Relaxed structures: R-3m RbLaO2(0001) on I-42d CuGaS2(101)

8 cells of RbLaO2(0001) on 3 of CuGaS2(101), with [1-100] along [11-1]; the film is strained by −0.1% and −2.7% in the plane and +1.1% along its normal. The learned potential PET-MAD placed the film on the substrate, for up to three pairs of terminations. DFT then relaxed up to 6 Å on each side of the interface, with the rest of the substrate held and the rest of the film rigid, and the same atoms of each slab alone.

The interface (30 Cu, 30 Ga, 24 La, 48 O, 24 Rb and 60 S atoms), relaxed in r2SCAN+rVV10:
216
Lattice="-2.6528 5.8653 0 -13.2638 -5.8653 0 0 0 57.6" pbc="T T F"
S -12.258 1.563 6.597
S -6.952 1.563 6.597
S -1.647 1.563 6.597
Cu -13.337 -5.598 7.151
Cu -10.684 0.267 7.151
Cu -5.378 0.267 7.151
Cu -13.569 -3.011 7.803
Cu -8.263 -3.011 7.803
Cu -5.611 2.854 7.803
S -14.495 -0.915 8.103
S -9.19 -0.915 8.103
S -3.884 -0.915 8.103
Ga -13.179 0.956 8.554
Ga -7.873 0.956 8.554
Ga -2.568 0.956 8.554
S -11.903 -3.18 9.26
S -9.251 2.685 9.26
S -3.945 2.685 9.26
Ga -10.619 -1.379 9.849
Ga -5.313 -1.379 9.849
Ga -2.66 4.486 9.849
S -11.946 0.38 10.434
S -6.64 0.38 10.434
S -1.335 0.38 10.434
Cu -13.263 -3.727 11.011
Cu -10.61 2.138 11.011
Cu -5.305 2.138 11.011
S -14.588 -1.967 11.61
S -9.282 -1.967 11.61
S -6.629 3.899 11.61
Cu -13.264 -0.2 12.202
Cu -7.958 -0.2 12.202
Cu -2.653 -0.2 12.202
S -11.937 -4.301 12.791
S -9.285 1.565 12.791
S -3.979 1.565 12.791
Ga -10.611 -2.533 13.385
Ga -7.958 3.332 13.385
Ga -2.653 3.332 13.385
S -11.94 -0.767 13.976
S -6.634 -0.767 13.976
S -3.982 5.098 13.976
Ga -13.264 -4.866 14.568
Ga -10.611 0.999 14.568
Ga -5.306 0.999 14.568
S -9.285 -3.099 15.161
S -6.632 2.767 15.161
S -1.326 2.767 15.161
Cu -13.264 -1.333 15.751
Cu -7.958 -1.333 15.751
Cu -5.306 4.532 15.751
S -14.588 0.433 16.342
S -9.282 0.433 16.342
S -3.977 0.433 16.342
Cu -10.611 -3.666 16.933
Cu -7.958 2.199 16.933
Cu -2.653 2.199 16.933
S -11.937 -1.901 17.523
S -6.632 -1.901 17.523
S -3.979 3.964 17.523
Ga -10.611 -0.134 18.117
Ga -5.306 -0.134 18.117
Ga -2.653 5.732 18.117
S -11.94 1.633 18.708
S -6.634 1.633 18.708
S -1.329 1.633 18.708
Ga -13.264 -2.466 19.299
Ga -7.958 -2.466 19.299
Ga -5.306 3.399 19.299
S -14.59 -0.699 19.893
S -9.285 -0.699 19.893
S -3.979 -0.699 19.893
Cu -13.264 1.066 20.482
Cu -7.958 1.066 20.482
Cu -2.653 1.066 20.482
S -11.935 -3.033 21.074
S -9.282 2.832 21.074
S -3.977 2.832 21.074
Cu -10.611 -1.267 21.665
Cu -5.306 -1.267 21.665
Cu -2.653 4.599 21.665
S -11.937 0.499 22.255
S -6.632 0.499 22.255
S -1.326 0.499 22.255
Ga -13.264 -3.599 22.848
Ga -10.611 2.266 22.848
Ga -5.306 2.266 22.848
S -14.593 -1.833 23.44
S -9.287 -1.833 23.44
S -6.634 4.032 23.44
Ga -13.237 -0.08 24.041
Ga -7.942 -0.081 24.021
Ga -2.629 -0.08 24.028
S -11.91 -4.168 24.61
S -9.272 1.68 24.604
S -3.951 1.692 24.608
Cu -2.656 3.473 25.247
Cu -10.628 -2.388 25.318
Cu -7.985 3.463 25.266
S -6.638 -0.603 25.81
S -3.942 5.284 25.808
S -11.934 -0.572 25.853
Cu -5.163 1.053 26.445
Cu -13.087 -4.727 26.5
Cu -10.437 1.135 26.504
S -14.469 -2.957 26.909
S -6.494 2.853 26.87
S -9.146 -2.964 26.959
Ga -2.648 -1.161 27.571
Ga -13.254 -1.105 27.694
Ga -7.953 -1.099 27.659
Ga -8.462 2.521 27.907
Ga -11.149 -3.314 27.951
Ga -3.043 2.442 28.066
S -4.009 0.469 28.327
S -14.646 0.505 28.413
S -9.325 0.514 28.407
S -6.492 -1.717 29.234
S -4.011 3.996 29.259
S -11.941 -1.798 29.356
Rb -6.484 4.043 31.846
Rb -13.071 1.03 31.874
Rb -9.774 2.365 31.923
Rb -3.113 5.604 31.915
O -12.533 -4.475 33.706
O -9.226 -3.061 33.708
O -5.919 -1.582 33.693
O -2.606 -0.071 33.679
O -5.687 2.306 33.842
O -2.35 3.791 33.849
O -12.302 -0.619 33.862
O -8.985 0.806 33.904
La -11.387 -2.64 34.795
La -8.069 -1.193 34.798
La -4.765 0.292 34.79
La -1.451 1.772 34.815
La -4.426 3.945 35.023
La -14.369 -0.458 35.068
La -11.052 0.992 35.094
La -7.731 2.466 35.063
O -13.461 -2.467 36.124
O -10.143 -1.02 36.135
O -6.814 0.455 36.12
O -3.516 1.94 36.106
O -10.534 -4.559 36.229
O -7.205 -3.096 36.227
O -3.889 -1.617 36.203
O -0.59 -0.153 36.204
Rb -12.605 -4.355 38.207
Rb -9.289 -2.889 38.207
Rb -5.973 -1.422 38.207
Rb -12.274 -0.689 38.207
Rb -2.658 0.044 38.207
Rb -8.958 0.777 38.207
Rb -5.642 2.243 38.207
Rb -2.326 3.71 38.207
O -11.389 -2.648 40.27
O -8.073 -1.182 40.27
O -14.374 -0.449 40.27
O -4.758 0.284 40.27
O -11.058 1.018 40.27
O -1.441 1.751 40.27
O -7.742 2.484 40.27
O -4.426 3.95 40.27
La -10.505 -4.6 41.486
La -7.189 -3.133 41.486
La -13.49 -2.4 41.486
La -3.874 -1.667 41.486
La -10.174 -0.934 41.486
La -0.558 -0.201 41.486
La -6.858 0.532 41.486
La -3.542 1.999 41.486
O -12.606 -4.351 42.702
O -9.29 -2.885 42.702
O -5.974 -1.418 42.702
O -12.275 -0.685 42.702
O -2.658 0.048 42.702
O -8.959 0.781 42.702
O -5.643 2.248 42.702
O -2.327 3.714 42.702
Rb -11.39 -2.644 44.765
Rb -8.074 -1.178 44.765
Rb -14.374 -0.445 44.765
Rb -4.758 0.288 44.765
Rb -11.058 1.021 44.765
Rb -1.442 1.755 44.765
Rb -7.742 2.488 44.765
Rb -4.426 3.954 44.765
O -13.139 1.226 46.742
O -9.823 2.692 46.742
O -6.507 4.158 46.742
O -3.191 5.625 46.742
O -13.52 -2.33 46.826
O -10.204 -0.863 46.826
O -6.888 0.603 46.826
O -3.572 2.069 46.826
La -12.614 -4.332 47.901
La -9.298 -2.865 47.901
La -5.982 -1.399 47.901
La -2.666 0.068 47.901
La -12.273 -0.686 48.154
La -8.957 0.78 48.154
La -5.641 2.247 48.154
La -2.325 3.713 48.154
O -11.364 -2.685 49.102
O -8.048 -1.219 49.102
O -4.732 0.248 49.102
O -1.416 1.714 49.102
O -14.431 -0.31 49.285
O -11.114 1.157 49.285
O -7.799 2.623 49.285
O -4.483 4.089 49.285
Rb -10.602 -4.369 51.068
Rb -7.286 -2.902 51.068
Rb -3.97 -1.436 51.068
Rb -0.654 0.03 51.068

The strained slab of R-3m RbLaO2(0001) alone (24 La, 48 O and 24 Rb atoms), relaxed in r2SCAN+rVV10:
96
Lattice="-2.6528 5.8653 0 -13.2638 -5.8653 0 0 0 33.6" pbc="T T F"
Rb -13.067 1.04 7.273
Rb -9.751 2.508 7.273
Rb -6.435 3.973 7.273
Rb -3.119 5.441 7.273
O -12.54 -4.512 8.946
O -9.225 -3.046 8.945
O -5.908 -1.579 8.946
O -2.593 -0.113 8.946
O -12.308 -0.636 9.149
O -8.992 0.831 9.149
O -5.676 2.297 9.149
O -2.36 3.763 9.149
La -11.394 -2.644 10.11
La -8.078 -1.177 10.111
La -4.762 0.289 10.11
La -1.446 1.756 10.111
La -14.368 -0.468 10.387
La -11.052 0.999 10.386
La -7.737 2.465 10.387
La -4.42 3.931 10.386
O -13.455 -2.477 11.411
O -10.139 -1.011 11.411
O -6.823 0.455 11.411
O -3.507 1.922 11.411
O -10.533 -4.54 11.503
O -7.217 -3.074 11.503
O -3.901 -1.608 11.503
O -0.585 -0.141 11.503
Rb -12.605 -4.348 13.52
Rb -9.289 -2.882 13.52
Rb -5.973 -1.416 13.52
Rb -12.273 -0.683 13.52
Rb -2.657 0.051 13.52
Rb -8.958 0.784 13.52
Rb -5.642 2.25 13.52
Rb -2.326 3.716 13.52
O -11.389 -2.642 15.584
O -8.073 -1.175 15.584
O -14.373 -0.442 15.584
O -4.757 0.291 15.584
O -11.057 1.024 15.584
O -1.441 1.757 15.584
O -7.742 2.49 15.584
O -4.426 3.957 15.584
La -10.505 -4.593 16.8
La -7.189 -3.127 16.8
La -13.489 -2.393 16.8
La -3.873 -1.66 16.8
La -10.174 -0.927 16.8
La -0.557 -0.194 16.8
La -6.858 0.539 16.8
La -3.542 2.006 16.8
O -12.606 -4.344 18.016
O -9.29 -2.878 18.016
O -5.974 -1.412 18.016
O -12.274 -0.678 18.016
O -2.658 0.055 18.016
O -8.958 0.788 18.016
O -5.642 2.254 18.016
O -2.326 3.721 18.016
Rb -11.389 -2.638 20.079
Rb -8.073 -1.171 20.079
Rb -14.374 -0.438 20.079
Rb -4.757 0.295 20.079
Rb -11.058 1.028 20.079
Rb -1.441 1.761 20.079
Rb -7.742 2.494 20.079
Rb -4.426 3.961 20.079
O -10.486 -4.633 22.056
O -7.17 -3.167 22.056
O -13.52 -2.323 22.14
O -3.854 -1.7 22.056
O -10.204 -0.857 22.14
O -0.538 -0.234 22.056
O -6.888 0.61 22.14
O -3.572 2.076 22.14
La -12.614 -4.325 23.214
La -9.298 -2.858 23.214
La -5.982 -1.392 23.214
La -2.666 0.074 23.214
La -12.273 -0.679 23.468
La -8.957 0.787 23.468
La -5.641 2.253 23.468
La -2.325 3.72 23.468
O -11.364 -2.678 24.416
O -8.048 -1.212 24.416
O -4.732 0.254 24.416
O -1.416 1.721 24.416
O -14.43 -0.303 24.598
O -11.114 1.163 24.598
O -7.798 2.63 24.598
O -4.482 4.096 24.598
Rb -10.601 -4.362 26.381
Rb -7.285 -2.896 26.381
Rb -3.969 -1.429 26.381
Rb -0.653 0.037 26.381

The interface (30 Cu, 30 Ga, 24 La, 48 O, 24 Rb and 60 S atoms), relaxed in r2SCAN+rVV10:
216
Lattice="-2.6528 5.8653 0 -13.2638 -5.8653 0 0 0 57.6" pbc="T T F"
S -14.59 -0.834 6.55
S -9.284 -0.834 6.55
S -3.979 -0.834 6.55
S -11.998 -3.13 7.538
S -9.345 2.735 7.538
S -4.04 2.735 7.538
Ga -13.644 0.771 7.676
Ga -8.339 0.771 7.676
Ga -3.034 0.771 7.676
Ga -10.619 -1.472 8.23
Ga -5.313 -1.472 8.23
Ga -2.661 4.394 8.23
S -11.863 0.371 8.959
S -6.557 0.371 8.959
S -1.252 0.371 8.959
Cu -13.165 -3.69 9.418
Cu -10.512 2.175 9.418
Cu -5.207 2.175 9.418
S -14.603 -1.992 10.06
S -9.297 -1.992 10.06
S -6.644 3.873 10.06
Cu -13.297 -0.219 10.641
Cu -7.991 -0.219 10.641
Cu -2.686 -0.22 10.641
S -11.937 -4.296 11.253
S -9.284 1.569 11.253
S -3.979 1.569 11.253
Ga -10.611 -2.533 11.842
Ga -7.958 3.332 11.842
Ga -2.653 3.332 11.842
S -11.94 -0.767 12.434
S -6.634 -0.767 12.434
S -3.982 5.098 12.434
Ga -13.264 -4.866 13.025
Ga -10.611 0.999 13.025
Ga -5.306 0.999 13.025
S -9.285 -3.099 13.619
S -6.632 2.767 13.619
S -1.326 2.767 13.619
Cu -13.264 -1.333 14.208
Cu -7.958 -1.333 14.208
Cu -5.306 4.532 14.208
S -14.588 0.433 14.8
S -9.282 0.433 14.8
S -3.977 0.433 14.8
Cu -10.611 -3.666 15.391
Cu -7.958 2.199 15.391
Cu -2.653 2.199 15.391
S -11.937 -1.901 15.98
S -6.632 -1.901 15.98
S -3.979 3.964 15.98
Ga -10.611 -0.134 16.574
Ga -5.306 -0.134 16.574
Ga -2.653 5.732 16.574
S -11.94 1.633 17.166
S -6.634 1.633 17.166
S -1.329 1.633 17.166
Ga -13.264 -2.466 17.757
Ga -7.958 -2.466 17.757
Ga -5.306 3.399 17.757
S -14.59 -0.699 18.351
S -9.285 -0.699 18.351
S -3.979 -0.699 18.351
Cu -13.264 1.066 18.94
Cu -7.958 1.066 18.94
Cu -2.653 1.066 18.94
S -11.935 -3.033 19.532
S -9.282 2.832 19.532
S -3.977 2.832 19.532
Cu -10.611 -1.267 20.123
Cu -5.306 -1.267 20.123
Cu -2.653 4.599 20.123
S -11.937 0.499 20.712
S -6.632 0.499 20.712
S -1.326 0.499 20.712
Ga -13.264 -3.599 21.306
Ga -10.611 2.266 21.306
Ga -5.306 2.266 21.306
S -14.593 -1.833 21.897
S -9.287 -1.833 21.897
S -6.634 4.032 21.897
Ga -13.264 -0.067 22.489
Ga -7.958 -0.067 22.489
Ga -2.653 -0.067 22.489
S -11.937 -4.165 23.082
S -9.285 1.701 23.082
S -3.979 1.701 23.082
Cu -10.611 -2.4 23.672
Cu -7.958 3.466 23.672
Cu -2.653 3.466 23.672
S -11.927 -0.628 24.265
S -6.609 -0.622 24.26
S -3.978 5.231 24.266
Cu -13.278 -4.728 24.841
Cu -10.588 1.125 24.87
Cu -5.289 1.144 24.872
S -9.273 -2.971 25.42
S -1.343 2.892 25.447
S -6.632 2.898 25.453
Ga -13.282 -1.209 26.004
Ga -7.937 -1.213 26.014
Ga -5.311 4.663 26.03
S -14.599 0.577 26.606
S -9.22 0.591 26.622
S -3.955 0.597 26.649
Ga -10.567 -3.549 27.223
Ga -7.835 2.311 27.332
Ga -2.566 2.328 27.319
S -11.862 -1.706 27.773
S -6.529 -1.705 27.805
S -3.906 4.173 27.823
Cu -10.883 0.345 28.027
Cu -5.59 0.382 28.117
Cu -0.305 0.4 28.096
Cu -8.042 -2.912 28.688
Cu -13.323 -2.849 28.814
Cu -5.358 2.97 28.822
S -9.634 -4.225 29.158
S -6.948 1.67 29.32
S -1.644 1.713 29.296
Rb -11.717 -4.752 31.96
Rb -5.112 -1.784 31.956
Rb -1.751 -0.445 31.961
Rb -8.355 -3.284 32.06
O -13.836 -4.465 33.715
O -10.515 -2.985 33.737
O -3.887 -0.058 33.712
O -7.198 -1.507 33.753
O -13.594 -0.581 33.899
O -10.273 0.879 33.944
O -6.974 2.363 33.897
O -3.643 3.805 33.91
La -12.685 -2.596 34.846
La -2.731 1.8 34.836
La -9.367 -1.125 34.878
La -6.049 0.348 34.853
La -15.657 -0.419 35.117
La -12.347 1.047 35.13
La -9.018 2.522 35.141
La -5.711 3.984 35.116
O -14.742 -2.428 36.158
O -11.439 -0.965 36.175
O -8.105 0.514 36.18
O -4.799 1.976 36.162
O -11.824 -4.503 36.262
O -8.504 -3.037 36.273
O -5.181 -1.562 36.267
O -1.871 -0.105 36.256
Rb -13.894 -4.303 38.263
Rb -10.578 -2.837 38.263
Rb -7.262 -1.37 38.263
Rb -13.562 -0.637 38.263
Rb -3.946 0.096 38.263
Rb -10.247 0.829 38.263
Rb -6.931 2.296 38.263
Rb -3.615 3.762 38.263
O -12.678 -2.596 40.327
O -9.362 -1.13 40.327
O -15.662 -0.397 40.327
O -6.046 0.336 40.327
O -12.347 1.07 40.327
O -2.73 1.803 40.327
O -9.03 2.536 40.327
O -5.715 4.002 40.327
La -11.794 -4.547 41.543
La -8.478 -3.081 41.543
La -14.778 -2.348 41.543
La -5.162 -1.615 41.543
La -11.463 -0.882 41.543
La -1.846 -0.148 41.543
La -8.147 0.585 41.543
La -4.831 2.051 41.543
O -13.895 -4.299 42.759
O -10.579 -2.832 42.759
O -7.263 -1.366 42.759
O -13.563 -0.633 42.759
O -3.947 0.1 42.759
O -10.247 0.833 42.759
O -6.931 2.3 42.759
O -3.616 3.766 42.759
Rb -12.678 -2.592 44.822
Rb -9.362 -1.126 44.822
Rb -15.663 -0.393 44.822
Rb -6.046 0.341 44.822
Rb -12.347 1.074 44.822
Rb -2.73 1.807 44.822
Rb -9.031 2.54 44.822
Rb -5.715 4.006 44.822
O -11.775 -4.588 46.799
O -8.459 -3.121 46.799
O -5.143 -1.655 46.799
O -1.827 -0.189 46.799
O -14.809 -2.277 46.883
O -11.493 -0.811 46.883
O -8.177 0.655 46.883
O -4.861 2.122 46.883
La -13.903 -4.279 47.957
La -10.587 -2.813 47.957
La -7.271 -1.347 47.957
La -3.955 0.12 47.957
La -13.562 -0.634 48.211
La -10.246 0.832 48.211
La -6.93 2.299 48.211
La -3.614 3.765 48.211
O -12.653 -2.633 49.159
O -9.337 -1.166 49.159
O -6.021 0.3 49.159
O -2.705 1.766 49.159
O -15.719 -0.258 49.341
O -12.403 1.209 49.341
O -9.087 2.675 49.341
O -5.771 4.141 49.341
Rb -11.89 -4.316 51.124
Rb -8.574 -2.85 51.124
Rb -5.258 -1.384 51.124
Rb -1.942 0.083 51.124
